Relaxed surfaces of ZnCd2S3 (Cmc21)

Miller indices refer to the conventional cell with roughly a = 12.1 Å, b = 7.0 Å, c = 6.5 Å. A slab's termination, or an adsorbate's site, needn't be the most stable one. Unless it was free, the lattice is the bulk crystal's, which may come from another functional.

A (110) slab (8 Cd, 12 S and 4 Zn atoms), relaxed in r2SCAN+rVV10:
24
Lattice="6.5415 0 0 0 6.967 0 0 0 24.7069" pbc="T T F"
S 0.712 1.16 7.148
S 4.24 5.646 7.084
Cd 3.053 0.727 7.722
Zn 6.308 6.184 7.742
Cd 3.363 4.648 9.212
S 0.802 4.77 9.221
Cd 0.064 2.333 9.27
S 4.06 2.233 9.471
S 4.06 5.937 11.315
Zn 3.326 1.185 11.428
S 0.984 1.277 11.423
Cd 0.064 5.88 11.397
S 4.255 2.218 13.284
Zn 0.056 2.31 13.279
Cd 3.334 4.582 13.31
S 0.79 4.525 13.392
S 0.789 1.262 15.236
Cd 3.334 1.162 15.437
S 4.072 5.692 15.486
Cd 0.092 5.814 15.495
Cd 6.323 2.768 16.984
Zn 3.037 4.279 16.964
S 3.983 2.335 17.559
S 0.969 4.816 17.623

A (100) slab (8 Cd, 12 S and 4 Zn atoms), relaxed in r2SCAN+rVV10 with the first 8 atoms held:
24
Lattice="6.5415 0 0 0 6.9785 0 0 0 24.5499" pbc="T T F"
S 0.739 2.259 11.33
Cd 3.272 2.299 11.254
Cd 0.002 4.68 11.254
S 4.01 4.72 11.33
S 4.212 1.013 13.22
Zn 0.005 1.119 13.22
Zn 3.275 5.86 13.22
S 0.941 5.966 13.22
S 0.915 2.393 7.074
S 4.186 4.585 7.074
Zn 3.052 2.743 7.647
Zn 6.323 4.236 7.647
Cd 0.039 1.198 9.1
S 4.024 1.241 9.076
S 0.753 5.737 9.076
Cd 3.31 5.78 9.1
S 0.752 2.236 15.118
S 4.023 4.743 15.118
Cd 3.311 2.306 15.245
Cd 0.04 4.673 15.245
Cd 6.242 0.789 16.887
Cd 2.971 6.19 16.887
S 3.946 1.379 17.496
S 0.675 5.599 17.496

A (010) slab (12 Cd, 18 S and 6 Zn atoms), relaxed in r2SCAN+rVV10:
36
Lattice="6.5415 0 0 0 12.0605 0 0 0 22.8218" pbc="T T F"
S 4.206 0 7.025
S 3.953 4.147 7.19
S 3.953 7.913 7.19
Zn 6.229 0 7.884
Cd 6.248 4.048 7.93
Cd 6.248 8.013 7.93
Cd 3.379 1.979 8.313
Cd 3.379 10.081 8.313
Zn 3.387 6.03 8.382
S 0.81 1.882 8.506
S 0.81 10.179 8.506
S 1.014 6.03 8.696
S 4.305 6.03 10.588
S 4.087 1.887 10.812
S 4.087 10.173 10.812
Zn 0.098 6.03 10.873
Cd 0.086 1.963 10.976
Cd 0.086 10.097 10.976
Cd 3.357 4.067 11.846
Cd 3.357 7.993 11.846
Zn 3.368 0 11.949
S 0.816 4.143 12.01
S 0.816 7.917 12.01
S 1.034 0 12.234
S 4.284 0 14.126
S 4.081 4.148 14.316
S 4.081 7.912 14.316
Zn 0.117 0 14.44
Cd 0.108 4.051 14.509
Cd 0.108 8.01 14.509
Cd 2.977 1.983 14.892
Zn 2.959 6.03 14.938
Cd 2.977 10.078 14.892
S 0.682 1.883 15.632
S 0.682 10.178 15.632
S 0.935 6.03 15.796

A (310) slab (12 Cd, 18 S and 6 Zn atoms), relaxed in r2SCAN+rVV10:
36
Lattice="6.5415 0 0 0 12.0805 0 0 0 22.7824" pbc="T T F"
S 0.673 10.056 6.977
S 0.939 2.142 7.224
S 0.674 5.911 7.175
Cd 2.928 10.091 7.835
Zn 3.018 2.063 7.948
Cd 2.976 5.934 7.902
Cd 0.108 0.036 8.288
Zn 0.13 3.994 8.321
Cd 0.093 8.045 8.359
S 4.083 0.123 8.489
S 4.278 3.887 8.478
S 4.079 8.043 8.675
S 0.848 4.036 10.589
S 1.007 8.191 10.792
S 0.816 11.94 10.785
Cd 3.385 4.023 10.897
Zn 3.348 8.089 10.911
Cd 3.356 12.023 10.953
Cd 0.086 6.091 11.83
Cd 0.114 2.011 11.886
Zn 0.078 10.025 11.871
S 4.087 6.174 11.997
S 4.278 9.923 11.99
S 4.119 1.997 12.193
S 0.809 10.071 14.108
S 1.007 2.147 14.304
S 0.812 5.91 14.293
Cd 3.363 10.069 14.423
Zn 3.4 2.039 14.462
Cd 3.379 5.998 14.495
Zn 6.289 3.971 14.835
Cd 6.246 0.1 14.88
Cd 6.199 8.023 14.948
S 3.945 0.123 15.607
S 4.209 3.891 15.558
S 3.944 8.058 15.806

A (100) slab (8 Cd, 12 S and 4 Zn atoms), relaxed in r2SCAN+rVV10:
24
Lattice="6.5415 0 0 0 6.9785 0 0 0 24.3425" pbc="T T F"
S 0.716 2.143 7.09
S 3.987 4.836 7.09
Cd 3.055 2.63 7.649
Cd 6.326 4.349 7.649
Zn 0.063 1.125 9.043
Zn 3.334 5.853 9.043
S 4.251 1.028 9.169
S 0.98 5.95 9.169
S 0.806 2.264 10.983
S 4.077 4.715 10.983
Cd 3.35 2.281 11.198
Cd 0.079 4.697 11.198
Cd 0.079 1.208 13.145
Cd 3.35 5.77 13.145
S 4.077 1.226 13.36
S 0.806 5.753 13.36
S 0.98 2.461 15.173
S 4.251 4.517 15.173
Zn 3.334 2.364 15.299
Zn 0.063 4.614 15.299
Cd 6.326 0.859 16.693
Cd 3.055 6.119 16.693
S 3.987 1.346 17.252
S 0.716 5.632 17.252

A (110) slab (12 Cd, 18 S and 6 Zn atoms), relaxed in r2SCAN+rVV10 with the first 16 atoms held:
36
Lattice="6.5415 0 0 0 6.967 0 0 0 30.7472" pbc="T T F"
Zn 3.275 1.187 11.385
S 0.941 1.24 11.477
S 4.212 2.255 13.23
Zn 0.005 2.308 13.322
S 0.739 4.515 13.362
Cd 3.272 4.601 13.358
S 0.739 1.243 15.256
Cd 3.272 1.197 15.328
Cd 0.002 5.793 15.419
S 4.01 5.748 15.492
Cd 0.002 2.389 17.389
S 4.01 2.475 17.385
Zn 3.275 4.682 17.425
S 0.941 4.735 17.517
S 4.212 5.75 19.27
Zn 0.005 5.803 19.362
S 4.19 5.622 7.081
S 0.659 1.138 7.178
Cd 3.008 0.706 7.71
Zn 6.258 6.152 7.742
Cd 3.315 4.645 9.223
S 0.753 4.737 9.219
Cd 0.031 2.295 9.32
S 4.016 2.225 9.443
S 4 5.933 11.327
Cd 6.537 5.862 11.371
S 0.729 1.057 19.421
Cd 3.266 1.128 19.376
S 0.745 4.765 21.304
Cd 3.302 4.695 21.427
Cd 0.044 2.345 21.524
S 4.023 2.253 21.528
Zn 2.988 0.838 23.005
Cd 6.279 6.284 23.037
S 3.929 5.852 23.569
S 0.919 1.368 23.666

A (010) slab (20 Cd, 30 S and 10 Zn atoms), relaxed in r2SCAN+rVV10 with the first 24 atoms held:
60
Lattice="6.5415 0 0 0 12.0605 0 0 0 29.8004" pbc="T T F"
S 0.739 4.14 11.925
S 0.739 7.921 11.925
Zn 3.275 0 12.037
Cd 3.272 4.064 11.965
Cd 3.272 7.996 11.965
S 0.941 0 12.143
S 4.212 0 14.169
Zn 0.005 0 14.274
Cd 0.002 4.064 14.346
Cd 0.002 7.996 14.346
S 4.01 4.14 14.386
S 4.01 7.921 14.386
S 0.739 1.891 15.414
S 0.739 10.17 15.414
Cd 3.272 1.966 15.454
Zn 3.275 6.03 15.526
Cd 3.272 10.094 15.454
S 0.941 6.03 15.632
S 4.212 6.03 17.658
Cd 0.002 1.966 17.835
Zn 0.005 6.03 17.764
Cd 0.002 10.094 17.835
S 4.01 1.891 17.875
S 4.01 10.17 17.875
S 4.068 0 7.061
S 3.825 4.147 7.229
S 3.825 7.913 7.229
Zn 6.112 0 7.861
Cd 6.141 4.046 7.89
Cd 6.141 8.015 7.89
Cd 3.279 1.982 8.372
Zn 3.279 6.03 8.434
Cd 3.279 10.079 8.372
S 0.702 1.88 8.46
S 0.702 10.181 8.46
S 0.896 6.03 8.66
S 4.182 6.03 10.646
Zn 6.515 6.03 10.821
S 3.973 1.891 10.867
Cd 6.503 1.963 10.909
Cd 6.503 10.097 10.909
S 3.973 10.169 10.867
S 0.702 4.139 18.933
Cd 3.233 4.067 18.892
S 0.702 7.922 18.933
Cd 3.233 7.994 18.892
Zn 3.244 0 18.979
S 0.911 0 19.154
S 4.167 0 21.141
S 3.973 4.15 21.34
S 3.973 7.91 21.34
Zn 0.009 0 21.366
Cd 0.008 4.049 21.428
Cd 0.008 8.012 21.428
Cd 2.87 1.984 21.911
Zn 2.841 6.03 21.94
Cd 2.87 10.076 21.911
S 0.554 1.883 22.572
S 0.554 10.178 22.572
S 0.798 6.03 22.739

A (310) slab (20 Cd, 30 S and 10 Zn atoms), relaxed in r2SCAN+rVV10 with the first 24 atoms held:
60
Lattice="6.5415 0 0 0 12.0805 0 0 0 29.7493" pbc="T T F"
Cd 0.002 6.084 11.947
S 4.01 6.156 11.902
S 4.212 9.935 11.897
Zn 0.005 10.027 11.95
Cd 0.002 2.013 12.024
S 4.01 2.01 12.109
S 0.739 10.071 14.157
Cd 3.272 10.067 14.242
Zn 3.275 2.054 14.316
Cd 3.272 5.997 14.318
S 0.941 2.146 14.369
S 0.739 5.925 14.364
Cd 0.002 0.05 15.431
S 4.01 0.122 15.385
S 4.212 3.901 15.38
Zn 0.005 3.993 15.433
Cd 0.002 8.06 15.507
S 4.01 8.057 15.592
S 0.739 4.037 17.64
Cd 3.272 4.034 17.726
Zn 3.275 8.101 17.8
S 0.739 11.971 17.848
Cd 3.272 12.044 17.802
S 0.941 8.193 17.853
S 0.541 10.057 7.02
S 0.545 5.913 7.216
S 0.806 2.143 7.258
Cd 2.822 10.093 7.795
Zn 2.901 2.062 7.921
Cd 2.867 5.94 7.864
Cd 0.009 0.036 8.352
S 3.974 0.126 8.444
S 4.162 3.888 8.427
Zn 0.021 3.996 8.373
Cd 6.537 8.047 8.422
S 3.969 8.046 8.636
S 0.705 4.026 10.647
Cd 3.235 4.02 10.815
S 0.907 8.18 10.849
S 0.701 11.957 10.847
Zn 3.24 8.09 10.865
Cd 3.231 12.027 10.889
Cd 6.505 2.027 18.934
Cd 6.502 6.1 18.86
S 3.972 6.17 18.902
S 4.178 9.947 18.901
Zn 6.511 10.038 18.884
S 3.975 2.021 19.102
S 0.698 10.082 21.114
S 0.891 2.159 21.322
S 0.704 5.921 21.305
Cd 3.267 10.08 21.328
Zn 3.292 2.051 21.376
Cd 3.28 6.011 21.397
Zn 6.172 3.985 21.828
Cd 6.138 0.107 21.885
Cd 6.093 8.034 21.954
S 3.816 0.133 22.533
S 4.077 3.904 22.491
S 3.811 8.07 22.73

A (100) slab (12 Cd, 18 S and 6 Zn atoms), relaxed in r2SCAN+rVV10 with the first 18 atoms held:
36
Lattice="6.5415 0 0 0 6.9785 0 0 0 30.5802" pbc="T T F"
S 0.739 2.259 11.33
S 4.01 4.72 11.33
S 4.212 1.013 13.22
Zn 0.005 1.119 13.22
Zn 3.275 5.86 13.22
S 0.941 5.966 13.22
S 0.739 2.259 15.111
S 4.01 4.72 15.111
Cd 3.272 2.299 15.186
Cd 0.002 4.68 15.186
Cd 0.002 1.19 17.284
Cd 3.272 5.788 17.284
S 4.01 1.23 17.36
S 0.739 5.748 17.36
Zn 3.275 2.37 19.25
S 0.941 2.476 19.25
S 4.212 4.502 19.25
Zn 0.005 4.608 19.25
S 0.914 2.393 7.081
S 4.185 4.585 7.081
Zn 3.049 2.745 7.659
Zn 6.319 4.233 7.659
Cd 0.035 1.193 9.102
S 4.02 1.246 9.09
S 0.749 5.733 9.09
Cd 3.305 5.786 9.102
Cd 3.272 2.299 11.277
Cd 0.002 4.68 11.277
S 4.023 1.254 21.147
S 0.753 5.724 21.147
Cd 0.041 1.183 21.274
Cd 3.311 5.796 21.274
Cd 2.971 2.702 22.915
Cd 6.242 4.276 22.915
S 0.676 2.109 23.525
S 3.947 4.87 23.525

A (100) slab (12 Cd, 18 S and 6 Zn atoms), relaxed in r2SCAN+rVV10 with the first 12 atoms held:
36
Lattice="6.5415 0 0 0 6.9785 0 0 0 30.3728" pbc="T T F"
Cd 0.002 1.19 13.22
Cd 3.272 5.788 13.22
S 4.01 1.23 13.296
S 0.739 5.748 13.296
Zn 3.275 2.37 15.186
S 0.941 2.476 15.186
S 4.212 4.502 15.186
Zn 0.005 4.608 15.186
S 4.01 1.23 17.077
S 0.739 5.748 17.077
Cd 0.002 1.19 17.153
Cd 3.272 5.788 17.153
S 0.622 2.137 7.098
S 3.893 4.842 7.098
Cd 2.963 2.631 7.634
Cd 6.234 4.348 7.634
S 4.163 1.031 9.149
Zn 6.519 1.125 9.061
S 0.892 5.948 9.149
Zn 3.248 5.854 9.061
S 0.707 2.239 11.016
S 3.978 4.74 11.016
Cd 3.251 2.308 11.151
Cd 6.522 4.671 11.151
Cd 3.251 2.308 19.222
Cd 6.522 4.671 19.222
S 0.707 2.239 19.357
S 3.978 4.74 19.357
S 4.163 1.031 21.223
S 0.892 5.948 21.223
Zn 6.519 1.125 21.311
Zn 3.248 5.854 21.311
Cd 2.963 2.631 22.739
Cd 6.234 4.348 22.739
S 0.622 2.137 23.274
S 3.893 4.842 23.274
